Relaxed structures from a DFT study of an adlayer of C2H5 on Pt(111)

They can include metastable forms and reference structures, such as a clean host or a free molecule. Learned potentials proposed many of the starting structures, and made any amorphous part.

A slab (C2H5Pt76), relaxed in rev-vdW-DF2 with the first 38 atoms held:
83
Lattice="12.1874 0 0 -6.0937 10.5546 0 0 0 25" pbc="T T F"
Pt 0 0 6
Pt 4.811 0.555 6
Pt 9.622 1.111 6
Pt 2.245 1.667 6
Pt 7.056 2.222 6
Pt -0.321 2.777 6
Pt 4.49 3.333 6
Pt 9.301 3.889 6
Pt 1.924 4.444 6
Pt 6.735 5 6
Pt -0.641 5.555 6
Pt 4.169 6.111 6
Pt -3.207 6.666 6
Pt 1.604 7.222 6
Pt 6.414 7.777 6
Pt -0.962 8.333 6
Pt 3.849 8.888 6
Pt -3.528 9.444 6
Pt 1.283 9.999 6
Pt 3.207 0.37 8.283
Pt 8.018 0.926 8.283
Pt 0.641 1.481 8.283
Pt 5.452 2.037 8.283
Pt 10.263 2.592 8.283
Pt 2.886 3.148 8.283
Pt 7.697 3.703 8.283
Pt 0.321 4.259 8.283
Pt 5.132 4.814 8.283
Pt -2.245 5.37 8.283
Pt 2.566 5.925 8.283
Pt 7.377 6.481 8.283
Pt 0 7.036 8.283
Pt 4.811 7.592 8.283
Pt -2.566 8.147 8.283
Pt 2.245 8.703 8.283
Pt -5.132 9.258 8.283
Pt -0.321 9.814 8.283
Pt 4.49 10.369 8.283
Pt 6.419 0.739 10.539
Pt 3.847 1.848 10.538
Pt 8.67 2.401 10.538
Pt 1.286 2.961 10.541
Pt 6.098 3.517 10.54
Pt -1.278 4.066 10.538
Pt 3.533 4.63 10.542
Pt 8.343 5.181 10.541
Pt 0.967 5.74 10.541
Pt 5.778 6.3 10.54
Pt -1.601 6.849 10.541
Pt 3.217 7.409 10.539
Pt -4.167 7.961 10.541
Pt 0.645 8.517 10.541
Pt -1.927 9.63 10.538
Pt 2.894 10.182 10.541
Pt 1.586 0.182 10.577
Pt 11.242 1.28 10.575
Pt 5.466 9.09 10.572
Pt 4.824 0.564 12.831
Pt 9.628 1.122 12.829
Pt 2.262 1.682 12.828
Pt 7.064 2.233 12.832
Pt -0.312 2.793 12.832
Pt 4.503 3.344 12.834
Pt 9.312 3.897 12.832
Pt 1.935 4.455 12.835
Pt 6.745 5.006 12.834
Pt -0.631 5.565 12.833
Pt 4.179 6.12 12.835
Pt -3.198 6.672 12.834
Pt 1.613 7.231 12.832
Pt 6.424 7.78 12.832
Pt -0.948 8.34 12.833
Pt 3.858 8.892 12.829
Pt -3.51 9.447 12.828
Pt 1.295 10.009 12.833
Pt 0.013 0.009 13.047
C 12.139 0.015 15.137
H 11.466 0.849 15.384
H 5.554 9.618 15.391
H 1.801 1.103 15.54
H -4.112 9.881 15.549
C 1.302 0.156 15.801
H 1.162 0.147 16.899

A slab (C2H5Pt76), relaxed in rev-vdW-DF2 with the first 38 atoms held:
83
Lattice="12.1874 0 0 -6.0937 10.5546 0 0 0 25" pbc="T T F"
Pt 0 0 6
Pt 4.811 0.555 6
Pt 9.622 1.111 6
Pt 2.245 1.667 6
Pt 7.056 2.222 6
Pt -0.321 2.777 6
Pt 4.49 3.333 6
Pt 9.301 3.889 6
Pt 1.924 4.444 6
Pt 6.735 5 6
Pt -0.641 5.555 6
Pt 4.169 6.111 6
Pt -3.207 6.666 6
Pt 1.604 7.222 6
Pt 6.414 7.777 6
Pt -0.962 8.333 6
Pt 3.849 8.888 6
Pt -3.528 9.444 6
Pt 1.283 9.999 6
Pt 3.207 0.37 8.283
Pt 8.018 0.926 8.283
Pt 0.641 1.481 8.283
Pt 5.452 2.037 8.283
Pt 10.263 2.592 8.283
Pt 2.886 3.148 8.283
Pt 7.697 3.703 8.283
Pt 0.321 4.259 8.283
Pt 5.132 4.814 8.283
Pt -2.245 5.37 8.283
Pt 2.566 5.925 8.283
Pt 7.377 6.481 8.283
Pt 0 7.036 8.283
Pt 4.811 7.592 8.283
Pt -2.566 8.147 8.283
Pt 2.245 8.703 8.283
Pt -5.132 9.258 8.283
Pt -0.321 9.814 8.283
Pt 4.49 10.369 8.283
Pt 1.609 0.189 10.54
Pt 6.417 0.738 10.541
Pt 11.235 1.298 10.539
Pt 3.851 1.85 10.541
Pt 8.663 2.406 10.541
Pt 6.09 3.519 10.537
Pt -1.276 4.071 10.541
Pt 8.343 5.182 10.539
Pt 5.772 6.292 10.538
Pt -1.594 6.845 10.538
Pt 3.21 7.405 10.542
Pt -4.165 7.96 10.54
Pt 0.647 8.509 10.538
Pt 5.457 9.073 10.542
Pt -1.92 9.624 10.541
Pt 2.891 10.184 10.541
Pt 1.296 2.979 10.572
Pt 3.51 4.626 10.577
Pt 0.979 5.723 10.575
Pt 0.01 0.009 12.835
Pt 4.82 0.561 12.834
Pt 9.631 1.12 12.832
Pt 2.255 1.669 12.832
Pt 7.07 2.228 12.832
Pt -0.311 2.781 12.829
Pt 4.509 3.335 12.829
Pt 9.312 3.898 12.833
Pt 6.748 5.007 12.831
Pt -0.635 5.566 12.83
Pt 4.186 6.125 12.828
Pt -3.199 6.676 12.832
Pt 1.613 7.236 12.833
Pt 6.427 7.787 12.834
Pt -0.952 8.34 12.832
Pt 3.86 8.898 12.836
Pt -3.518 9.449 12.834
Pt 1.293 10.008 12.833
Pt 1.937 4.452 13.047
C 1.875 4.451 15.138
H 1.385 3.499 15.389
H 1.199 5.283 15.385
H 3.907 3.768 15.549
H 3.72 5.544 15.547
C 3.224 4.594 15.804
H 3.082 4.581 16.901

A slab (C2H5Pt76), relaxed in rev-vdW-DF2 with the first 38 atoms held:
83
Lattice="12.1874 0 0 -6.0937 10.5546 0 0 0 25" pbc="T T F"
Pt 0 0 6
Pt 4.811 0.555 6
Pt 9.622 1.111 6
Pt 2.245 1.667 6
Pt 7.056 2.222 6
Pt -0.321 2.777 6
Pt 4.49 3.333 6
Pt 9.301 3.889 6
Pt 1.924 4.444 6
Pt 6.735 5 6
Pt -0.641 5.555 6
Pt 4.169 6.111 6
Pt -3.207 6.666 6
Pt 1.604 7.222 6
Pt 6.414 7.777 6
Pt -0.962 8.333 6
Pt 3.849 8.888 6
Pt -3.528 9.444 6
Pt 1.283 9.999 6
Pt 3.207 0.37 8.283
Pt 8.018 0.926 8.283
Pt 0.641 1.481 8.283
Pt 5.452 2.037 8.283
Pt 10.263 2.592 8.283
Pt 2.886 3.148 8.283
Pt 7.697 3.703 8.283
Pt 0.321 4.259 8.283
Pt 5.132 4.814 8.283
Pt -2.245 5.37 8.283
Pt 2.566 5.925 8.283
Pt 7.377 6.481 8.283
Pt 0 7.036 8.283
Pt 4.811 7.592 8.283
Pt -2.566 8.147 8.283
Pt 2.245 8.703 8.283
Pt -5.132 9.258 8.283
Pt -0.321 9.814 8.283
Pt 4.49 10.369 8.283
Pt 6.416 0.738 10.54
Pt 3.846 1.847 10.538
Pt 8.668 2.4 10.539
Pt 1.285 2.959 10.542
Pt 6.097 3.515 10.54
Pt -1.279 4.064 10.537
Pt 3.531 4.627 10.54
Pt 8.342 5.18 10.542
Pt 0.966 5.738 10.54
Pt 5.777 6.299 10.539
Pt -1.601 6.847 10.541
Pt 3.216 7.408 10.538
Pt -4.167 7.961 10.541
Pt 0.643 8.515 10.541
Pt -1.928 9.628 10.538
Pt 2.891 10.182 10.541
Pt 1.588 0.181 10.575
Pt 11.24 1.279 10.575
Pt 5.466 9.092 10.574
Pt 4.819 0.561 12.833
Pt 9.624 1.12 12.833
Pt 2.257 1.675 12.829
Pt 7.061 2.23 12.832
Pt -0.315 2.789 12.83
Pt 4.499 3.339 12.833
Pt 9.309 3.894 12.833
Pt 1.933 4.449 12.835
Pt 6.743 5.001 12.835
Pt -0.634 5.562 12.832
Pt 4.176 6.116 12.833
Pt -3.199 6.67 12.834
Pt 1.608 7.227 12.832
Pt 6.424 7.774 12.828
Pt -0.953 8.338 12.833
Pt 3.851 8.89 12.828
Pt -3.514 9.447 12.832
Pt 1.289 10.007 12.834
Pt 0.006 0.003 13.047
C 0.039 0.076 15.137
H 1.093 0.273 15.382
H 11.626 0.964 15.383
H 6.208 8.49 15.558
H 4.56 9.177 15.557
C 5.612 9.382 15.81
H 5.669 9.519 16.907

A slab (C2H5Pt76), relaxed in rev-vdW-DF2 with the first 38 atoms held:
83
Lattice="12.1874 0 0 -6.0937 10.5546 0 0 0 25" pbc="T T F"
Pt 0 0 6
Pt 4.811 0.555 6
Pt 9.622 1.111 6
Pt 2.245 1.667 6
Pt 7.056 2.222 6
Pt -0.321 2.777 6
Pt 4.49 3.333 6
Pt 9.301 3.889 6
Pt 1.924 4.444 6
Pt 6.735 5 6
Pt -0.641 5.555 6
Pt 4.169 6.111 6
Pt -3.207 6.666 6
Pt 1.604 7.222 6
Pt 6.414 7.777 6
Pt -0.962 8.333 6
Pt 3.849 8.888 6
Pt -3.528 9.444 6
Pt 1.283 9.999 6
Pt 3.207 0.37 8.283
Pt 8.018 0.926 8.283
Pt 0.641 1.481 8.283
Pt 5.452 2.037 8.283
Pt 10.263 2.592 8.283
Pt 2.886 3.148 8.283
Pt 7.697 3.703 8.283
Pt 0.321 4.259 8.283
Pt 5.132 4.814 8.283
Pt -2.245 5.37 8.283
Pt 2.566 5.925 8.283
Pt 7.377 6.481 8.283
Pt 0 7.036 8.283
Pt 4.811 7.592 8.283
Pt -2.566 8.147 8.283
Pt 2.245 8.703 8.283
Pt -5.132 9.258 8.283
Pt -0.321 9.814 8.283
Pt 4.49 10.369 8.283
Pt 1.606 0.181 10.541
Pt 6.424 0.742 10.538
Pt 11.228 1.295 10.541
Pt 3.851 1.849 10.541
Pt 1.279 2.962 10.538
Pt 6.098 3.516 10.541
Pt 3.529 4.626 10.54
Pt 0.96 5.735 10.538
Pt 5.781 6.288 10.539
Pt -1.602 6.847 10.542
Pt 3.21 7.404 10.54
Pt -4.165 7.953 10.537
Pt 0.645 8.516 10.54
Pt 5.456 9.068 10.541
Pt -1.92 9.626 10.541
Pt 2.891 10.188 10.539
Pt 8.673 2.426 10.574
Pt -1.298 4.07 10.575
Pt 8.354 5.167 10.575
Pt 0.009 0.004 12.834
Pt 4.816 0.561 12.833
Pt 9.632 1.108 12.828
Pt 2.255 1.671 12.833
Pt 7.058 2.224 12.828
Pt -0.307 2.781 12.832
Pt 4.497 3.34 12.834
Pt 1.933 4.449 12.833
Pt 6.738 5.008 12.833
Pt -0.629 5.563 12.829
Pt 4.175 6.118 12.832
Pt -3.201 6.678 12.83
Pt 1.613 7.228 12.833
Pt 6.423 7.782 12.833
Pt -0.953 8.337 12.835
Pt 3.857 8.89 12.835
Pt -3.52 9.45 12.832
Pt 1.29 10.004 12.833
Pt 9.307 3.891 13.047
C 9.344 3.96 15.137
H -1.788 4.151 15.381
H 8.748 4.852 15.385
H 9.405 1.818 15.552
H 7.762 2.517 15.558
C 8.817 2.714 15.809
H 8.878 2.847 16.906

A slab (C8H20Pt76), relaxed in rev-vdW-DF2 with the first 38 atoms held:
104
Lattice="12.1874 0 0 -6.0937 10.5546 0 0 0 25" pbc="T T F"
Pt 0 0 6
Pt 4.811 0.555 6
Pt 9.622 1.111 6
Pt 2.245 1.667 6
Pt 7.056 2.222 6
Pt -0.321 2.777 6
Pt 4.49 3.333 6
Pt 9.301 3.889 6
Pt 1.924 4.444 6
Pt 6.735 5 6
Pt -0.641 5.555 6
Pt 4.169 6.111 6
Pt -3.207 6.666 6
Pt 1.604 7.222 6
Pt 6.414 7.777 6
Pt -0.962 8.333 6
Pt 3.849 8.888 6
Pt -3.528 9.444 6
Pt 1.283 9.999 6
Pt 3.207 0.37 8.283
Pt 8.018 0.926 8.283
Pt 0.641 1.481 8.283
Pt 5.452 2.037 8.283
Pt 10.263 2.592 8.283
Pt 2.886 3.148 8.283
Pt 7.697 3.703 8.283
Pt 0.321 4.259 8.283
Pt 5.132 4.814 8.283
Pt -2.245 5.37 8.283
Pt 2.566 5.925 8.283
Pt 7.377 6.481 8.283
Pt 0 7.036 8.283
Pt 4.811 7.592 8.283
Pt -2.566 8.147 8.283
Pt 2.245 8.703 8.283
Pt -5.132 9.258 8.283
Pt -0.321 9.814 8.283
Pt 4.49 10.369 8.283
Pt 3.851 1.854 10.53
Pt 8.664 2.405 10.533
Pt 6.098 3.511 10.532
Pt 8.341 5.188 10.526
Pt 0.968 5.743 10.531
Pt -1.595 6.849 10.526
Pt 5.453 9.079 10.529
Pt 1.625 0.166 10.572
Pt 6.427 0.721 10.567
Pt 11.241 1.308 10.557
Pt 1.272 2.953 10.565
Pt -1.265 4.057 10.568
Pt 3.54 4.641 10.561
Pt 5.76 6.295 10.568
Pt 3.224 7.391 10.566
Pt -4.159 7.976 10.561
Pt 0.655 8.535 10.557
Pt -1.936 9.627 10.565
Pt 2.874 10.178 10.564
Pt 0.006 0.002 12.815
Pt 4.823 0.564 12.818
Pt 9.636 1.125 12.809
Pt 2.26 1.678 12.824
Pt 7.067 2.235 12.825
Pt 4.506 3.328 12.825
Pt 9.306 3.896 12.82
Pt 1.941 4.448 12.805
Pt 6.751 5.003 12.821
Pt -0.635 5.57 12.821
Pt -3.196 6.662 12.813
Pt 1.61 7.223 12.815
Pt 6.432 7.78 12.812
Pt -0.947 8.334 12.809
Pt 3.866 8.895 12.814
Pt -0.312 2.793 13.037
Pt 4.181 6.113 13.035
Pt -3.512 9.447 13.04
Pt 1.297 10.003 13.034
C -0.424 2.789 15.124
C 4.095 6.103 15.122
C -3.413 9.327 15.123
C 1.232 9.988 15.121
H -1.436 3.159 15.345
H 6.61 0.229 15.377
H -0.366 1.724 15.395
H 3.788 5.078 15.378
H 3.271 6.792 15.367
H -3.647 8.276 15.352
H 0.79 9.012 15.375
H -2.356 9.516 15.364
H 9.111 0.615 15.545
H 5.715 7.508 15.538
H 3.297 9.41 15.539
H 1.997 0.78 15.621
H 1.656 3.272 15.588
H 0.563 4.681 15.575
H 6.204 5.794 15.585
H -5.393 10.108 15.598
C 0.636 3.612 15.827
C 5.384 6.493 15.815
C 2.569 10.196 15.802
C -4.334 10.284 15.849
H 0.5 3.515 16.921
H 5.226 6.48 16.91
H -4.22 10.142 16.941
H 2.427 10.171 16.9

A slab (C8H20Pt76), relaxed in rev-vdW-DF2 with the first 38 atoms held:
104
Lattice="12.1874 0 0 -6.0937 10.5546 0 0 0 25" pbc="T T F"
Pt 0 0 6
Pt 4.811 0.555 6
Pt 9.622 1.111 6
Pt 2.245 1.667 6
Pt 7.056 2.222 6
Pt -0.321 2.777 6
Pt 4.49 3.333 6
Pt 9.301 3.889 6
Pt 1.924 4.444 6
Pt 6.735 5 6
Pt -0.641 5.555 6
Pt 4.169 6.111 6
Pt -3.207 6.666 6
Pt 1.604 7.222 6
Pt 6.414 7.777 6
Pt -0.962 8.333 6
Pt 3.849 8.888 6
Pt -3.528 9.444 6
Pt 1.283 9.999 6
Pt 3.207 0.37 8.283
Pt 8.018 0.926 8.283
Pt 0.641 1.481 8.283
Pt 5.452 2.037 8.283
Pt 10.263 2.592 8.283
Pt 2.886 3.148 8.283
Pt 7.697 3.703 8.283
Pt 0.321 4.259 8.283
Pt 5.132 4.814 8.283
Pt -2.245 5.37 8.283
Pt 2.566 5.925 8.283
Pt 7.377 6.481 8.283
Pt 0 7.036 8.283
Pt 4.811 7.592 8.283
Pt -2.566 8.147 8.283
Pt 2.245 8.703 8.283
Pt -5.132 9.258 8.283
Pt -0.321 9.814 8.283
Pt 4.49 10.369 8.283
Pt 6.422 0.742 10.532
Pt 3.849 1.849 10.528
Pt 1.285 2.964 10.529
Pt 6.099 3.518 10.533
Pt 0.962 5.736 10.53
Pt -4.168 7.954 10.528
Pt 2.888 10.18 10.527
Pt 1.594 0.18 10.565
Pt 11.242 1.277 10.567
Pt 8.676 2.422 10.563
Pt -1.301 4.069 10.566
Pt 3.541 4.646 10.565
Pt 8.354 5.173 10.561
Pt 5.759 6.296 10.566
Pt -1.593 6.867 10.562
Pt 3.222 7.396 10.557
Pt 0.627 8.513 10.569
Pt 5.466 9.09 10.565
Pt -1.912 9.616 10.562
Pt 4.819 0.569 12.822
Pt 9.628 1.12 12.816
Pt 2.264 1.676 12.819
Pt 7.061 2.226 12.822
Pt -0.305 2.783 12.813
Pt 4.503 3.335 12.824
Pt 1.934 4.441 12.818
Pt 6.747 5.001 12.812
Pt -0.623 5.566 12.815
Pt -3.2 6.676 12.813
Pt 1.618 7.226 12.811
Pt 6.433 7.785 12.814
Pt 3.856 8.893 12.812
Pt -3.513 9.455 12.813
Pt 1.298 10.015 12.819
Pt 0.007 0.005 13.043
Pt 9.319 3.898 13.037
Pt 4.18 6.116 13.032
Pt -0.95 8.343 13.033
C 0.092 0.015 15.129
C 9.251 3.921 15.124
C 4.097 6.134 15.119
C -1.039 8.352 15.121
H 0.565 0.976 15.382
H 8.701 3.005 15.39
H 8.626 4.794 15.371
H 3.545 5.217 15.378
H 3.472 7.006 15.365
H -1.635 7.462 15.375
H -1.622 9.253 15.366
H -5.304 9.756 15.381
H -0.944 3.132 15.55
H -1.035 4.908 15.546
H 6.009 7.103 15.54
H 10.234 0.649 15.563
H 6.071 5.321 15.564
H 0.903 7.456 15.555
H 0.905 9.24 15.562
H 4.369 9.439 15.565
C -1.586 3.99 15.807
C 5.444 6.194 15.808
C 0.308 8.348 15.812
C 4.848 10.399 15.82
H -1.732 3.983 16.905
H 5.292 6.203 16.904
H 0.154 8.343 16.908
H 4.999 10.42 16.916

A slab (C8H20Pt76), relaxed in rev-vdW-DF2 with the first 38 atoms held:
104
Lattice="12.1874 0 0 -6.0937 10.5546 0 0 0 25" pbc="T T F"
Pt 0 0 6
Pt 4.811 0.555 6
Pt 9.622 1.111 6
Pt 2.245 1.667 6
Pt 7.056 2.222 6
Pt -0.321 2.777 6
Pt 4.49 3.333 6
Pt 9.301 3.889 6
Pt 1.924 4.444 6
Pt 6.735 5 6
Pt -0.641 5.555 6
Pt 4.169 6.111 6
Pt -3.207 6.666 6
Pt 1.604 7.222 6
Pt 6.414 7.777 6
Pt -0.962 8.333 6
Pt 3.849 8.888 6
Pt -3.528 9.444 6
Pt 1.283 9.999 6
Pt 3.207 0.37 8.283
Pt 8.018 0.926 8.283
Pt 0.641 1.481 8.283
Pt 5.452 2.037 8.283
Pt 10.263 2.592 8.283
Pt 2.886 3.148 8.283
Pt 7.697 3.703 8.283
Pt 0.321 4.259 8.283
Pt 5.132 4.814 8.283
Pt -2.245 5.37 8.283
Pt 2.566 5.925 8.283
Pt 7.377 6.481 8.283
Pt 0 7.036 8.283
Pt 4.811 7.592 8.283
Pt -2.566 8.147 8.283
Pt 2.245 8.703 8.283
Pt -5.132 9.258 8.283
Pt -0.321 9.814 8.283
Pt 4.49 10.369 8.283
Pt 6.422 0.741 10.533
Pt 3.85 1.848 10.528
Pt 1.285 2.963 10.528
Pt 6.099 3.518 10.533
Pt 0.962 5.735 10.53
Pt -4.168 7.954 10.528
Pt 2.887 10.179 10.527
Pt 1.594 0.18 10.565
Pt 11.242 1.276 10.567
Pt 8.676 2.421 10.563
Pt -1.301 4.069 10.566
Pt 3.541 4.646 10.565
Pt 8.354 5.173 10.56
Pt 5.76 6.296 10.566
Pt -1.593 6.867 10.562
Pt 3.222 7.396 10.556
Pt 0.627 8.513 10.569
Pt 5.466 9.09 10.565
Pt -1.912 9.616 10.562
Pt 4.82 0.568 12.822
Pt 9.628 1.119 12.816
Pt 2.264 1.675 12.819
Pt 7.061 2.225 12.822
Pt -0.305 2.783 12.813
Pt 4.503 3.335 12.824
Pt 1.935 4.441 12.818
Pt 6.747 5 12.812
Pt -0.623 5.565 12.814
Pt -3.2 6.675 12.812
Pt 1.618 7.226 12.809
Pt 6.433 7.784 12.814
Pt 3.856 8.893 12.812
Pt -3.513 9.454 12.814
Pt 1.298 10.014 12.82
Pt 0.007 0.005 13.042
Pt 9.319 3.897 13.037
Pt 4.18 6.115 13.031
Pt -0.95 8.341 13.034
C 0.09 0.015 15.128
C 9.252 3.921 15.124
C 4.096 6.135 15.118
C -1.038 8.341 15.121
H 0.564 0.976 15.382
H 8.71 3 15.391
H 8.621 4.788 15.371
H 3.552 5.213 15.378
H 3.464 7.002 15.363
H -1.682 7.484 15.37
H -1.571 9.271 15.372
H -5.306 9.756 15.381
H -0.936 3.147 15.549
H -1.04 4.923 15.543
H 6 7.119 15.537
H 0.854 7.339 15.546
H 10.233 0.651 15.562
H 6.076 5.338 15.566
H 0.948 9.121 15.576
H 4.366 9.441 15.564
C -1.585 4.001 15.805
C 5.442 6.207 15.807
C 0.306 8.258 15.814
C 4.846 10.4 15.818
H -1.729 3.995 16.903
H 5.29 6.217 16.904
H 0.149 8.246 16.91
H 4.996 10.42 16.915

A slab (C8H20Pt76), relaxed in rev-vdW-DF2 with the first 38 atoms held:
104
Lattice="12.1874 0 0 -6.0937 10.5546 0 0 0 25" pbc="T T F"
Pt 0 0 6
Pt 4.811 0.555 6
Pt 9.622 1.111 6
Pt 2.245 1.667 6
Pt 7.056 2.222 6
Pt -0.321 2.777 6
Pt 4.49 3.333 6
Pt 9.301 3.889 6
Pt 1.924 4.444 6
Pt 6.735 5 6
Pt -0.641 5.555 6
Pt 4.169 6.111 6
Pt -3.207 6.666 6
Pt 1.604 7.222 6
Pt 6.414 7.777 6
Pt -0.962 8.333 6
Pt 3.849 8.888 6
Pt -3.528 9.444 6
Pt 1.283 9.999 6
Pt 3.207 0.37 8.283
Pt 8.018 0.926 8.283
Pt 0.641 1.481 8.283
Pt 5.452 2.037 8.283
Pt 10.263 2.592 8.283
Pt 2.886 3.148 8.283
Pt 7.697 3.703 8.283
Pt 0.321 4.259 8.283
Pt 5.132 4.814 8.283
Pt -2.245 5.37 8.283
Pt 2.566 5.925 8.283
Pt 7.377 6.481 8.283
Pt 0 7.036 8.283
Pt 4.811 7.592 8.283
Pt -2.566 8.147 8.283
Pt 2.245 8.703 8.283
Pt -5.132 9.258 8.283
Pt -0.321 9.814 8.283
Pt 4.49 10.369 8.283
Pt 1.288 2.961 10.525
Pt 6.099 3.517 10.531
Pt 0.961 5.734 10.531
Pt -1.603 6.855 10.532
Pt -4.166 7.958 10.528
Pt 0.648 8.514 10.532
Pt 2.887 10.182 10.527
Pt 1.589 0.181 10.567
Pt 6.404 0.738 10.565
Pt 11.241 1.276 10.568
Pt 3.862 1.835 10.563
Pt 8.672 2.417 10.558
Pt -1.302 4.064 10.567
Pt 3.54 4.642 10.559
Pt 8.351 5.172 10.564
Pt 5.76 6.297 10.566
Pt 3.227 7.391 10.563
Pt 5.465 9.091 10.569
Pt -1.917 9.649 10.562
Pt 9.624 1.115 12.815
Pt 2.25 1.677 12.81
Pt 7.065 2.228 12.812
Pt -0.312 2.789 12.814
Pt 4.501 3.344 12.81
Pt 1.931 4.443 12.815
Pt 6.748 5.001 12.811
Pt -0.628 5.571 12.819
Pt -3.201 6.681 12.824
Pt 1.604 7.23 12.82
Pt 6.429 7.784 12.816
Pt -0.954 8.335 12.822
Pt 3.854 8.89 12.815
Pt -3.513 9.445 12.818
Pt 1.297 10.003 12.818
Pt 0.006 0.005 13.048
Pt 4.817 0.558 13.033
Pt 9.318 3.897 13.034
Pt 4.171 6.119 13.033
C 0.093 0.026 15.133
C 4.867 0.506 15.121
C 9.245 3.898 15.122
C 4.079 6.11 15.12
H 5.938 0.45 15.368
H 0.544 0.998 15.385
H 8.707 2.973 15.378
H 8.61 4.762 15.374
H 3.533 5.187 15.368
H 3.444 6.973 15.373
H -5.286 9.783 15.389
H -1.704 10.103 15.382
H 4.655 2.64 15.528
H -0.938 3.135 15.536
H 10.225 0.623 15.568
H 3.118 1.739 15.558
H -1.061 4.911 15.563
H 6.06 5.311 15.56
H 5.982 7.09 15.556
H 4.391 9.418 15.572
C 4.191 1.678 15.802
C -1.594 3.979 15.806
C 5.424 6.175 15.813
C 4.853 10.386 15.825
H 4.281 1.562 16.899
H -1.742 3.95 16.904
H 5.27 6.17 16.909
H 5.004 10.411 16.922

A slab (C10H25Pt76), relaxed in rev-vdW-DF2 with the first 38 atoms held:
111
Lattice="12.1874 0 0 -6.0937 10.5546 0 0 0 25" pbc="T T F"
Pt 0 0 6
Pt 4.811 0.555 6
Pt 9.622 1.111 6
Pt 2.245 1.667 6
Pt 7.056 2.222 6
Pt -0.321 2.777 6
Pt 4.49 3.333 6
Pt 9.301 3.889 6
Pt 1.924 4.444 6
Pt 6.735 5 6
Pt -0.641 5.555 6
Pt 4.169 6.111 6
Pt -3.207 6.666 6
Pt 1.604 7.222 6
Pt 6.414 7.777 6
Pt -0.962 8.333 6
Pt 3.849 8.888 6
Pt -3.528 9.444 6
Pt 1.283 9.999 6
Pt 3.207 0.37 8.283
Pt 8.018 0.926 8.283
Pt 0.641 1.481 8.283
Pt 5.452 2.037 8.283
Pt 10.263 2.592 8.283
Pt 2.886 3.148 8.283
Pt 7.697 3.703 8.283
Pt 0.321 4.259 8.283
Pt 5.132 4.814 8.283
Pt -2.245 5.37 8.283
Pt 2.566 5.925 8.283
Pt 7.377 6.481 8.283
Pt 0 7.036 8.283
Pt 4.811 7.592 8.283
Pt -2.566 8.147 8.283
Pt 2.245 8.703 8.283
Pt -5.132 9.258 8.283
Pt -0.321 9.814 8.283
Pt 4.49 10.369 8.283
Pt 3.855 1.847 10.529
Pt 8.342 5.188 10.52
Pt 0.966 5.741 10.522
Pt -1.593 6.851 10.524
Pt 5.454 9.081 10.525
Pt 1.624 0.164 10.569
Pt 6.448 0.742 10.622
Pt 11.231 1.309 10.558
Pt 8.643 2.402 10.568
Pt 1.268 2.949 10.561
Pt 6.111 3.49 10.558
Pt -1.27 4.054 10.56
Pt 3.543 4.638 10.551
Pt 5.759 6.292 10.559
Pt 3.224 7.392 10.559
Pt -4.156 7.978 10.558
Pt 0.654 8.547 10.551
Pt -1.927 9.633 10.559
Pt 2.873 10.184 10.565
Pt 0.01 0.002 12.814
Pt 4.837 0.554 12.816
Pt 9.635 1.123 12.814
Pt 2.258 1.675 12.818
Pt 4.494 3.333 12.803
Pt 9.313 3.899 12.806
Pt 1.934 4.444 12.796
Pt 6.748 5.023 12.799
Pt -0.634 5.566 12.816
Pt -3.193 6.662 12.81
Pt 1.609 7.207 12.794
Pt 6.435 7.787 12.807
Pt -0.948 8.332 12.804
Pt 3.872 8.896 12.804
Pt -0.315 2.788 13.038
Pt 4.178 6.115 13.025
Pt -3.51 9.447 13.034
Pt 7.058 2.259 13.062
Pt 1.311 9.973 13.058
C 7.077 2.55 15.131
C -0.433 2.792 15.124
C 4.062 6.099 15.11
C -3.397 9.332 15.117
C 1.333 9.679 15.127
H -1.445 3.167 15.343
H 7.505 3.552 15.287
H 0.933 8.664 15.282
H -0.381 1.729 15.401
H 3.72 5.085 15.365
H 3.254 6.806 15.352
H -3.666 8.291 15.353
H 3.416 9.098 15.43
H -2.332 9.482 15.351
H 7.798 1.807 15.499
H 5.016 3.186 15.455
H 0.596 10.401 15.505
H 9.219 0.281 15.634
H 2.081 0.811 15.605
H 1.646 3.266 15.595
H 0.562 4.682 15.569
H 6.164 5.747 15.586
H 5.704 7.466 15.565
H -5.345 10.179 15.608
H 5.261 1.439 15.653
C 5.728 2.424 15.813
C 0.627 3.614 15.829
C 5.352 6.453 15.823
C 2.684 9.839 15.796
C -4.278 10.324 15.846
H 5.853 2.567 16.904
H 0.486 3.524 16.924
H 5.186 6.422 16.917
H 2.575 9.691 16.888
H -4.155 10.189 16.939
